Relaxed structures from a DFT study of gaseous WSF3; name: trifluorosulfidotungsten

They can include metastable forms and fragments. An ion may have rearranged or come apart. Learned potentials proposed many of the starting structures.

The neutral form of WSF3 (3 F, 1 S and 1 W atoms, doublet), relaxed in ωB97X-D3(BJ):
5
pbc="F F F"
W 0.063 0.035 0.002
S 0.658 -1.83 -0.751
F -1.687 0.505 0.447
F 0.232 1.199 -1.421
F 0.733 0.091 1.722

The cation of WSF3 (3 F, 1 S and 1 W atoms, charge +1, singlet), relaxed in ωB97X-D3(BJ):
5
pbc="F F F"
W -0.023 0.095 0.036
S 0.427 -1.773 -0.671
F -1.8 0.121 0.306
F 0.492 1.259 -1.235
F 0.903 0.297 1.564

The anion of WSF3 (3 F, 1 S and 1 W atoms, charge -1, singlet), relaxed in ωB97X-D3(BJ):
5
pbc="F F F"
W -0.048 -0.02 -0.073
S 0.058 -1.82 -1.234
F -1.529 -0.406 1.011
F 1.049 1.099 -1.101
F 0.471 1.147 1.397
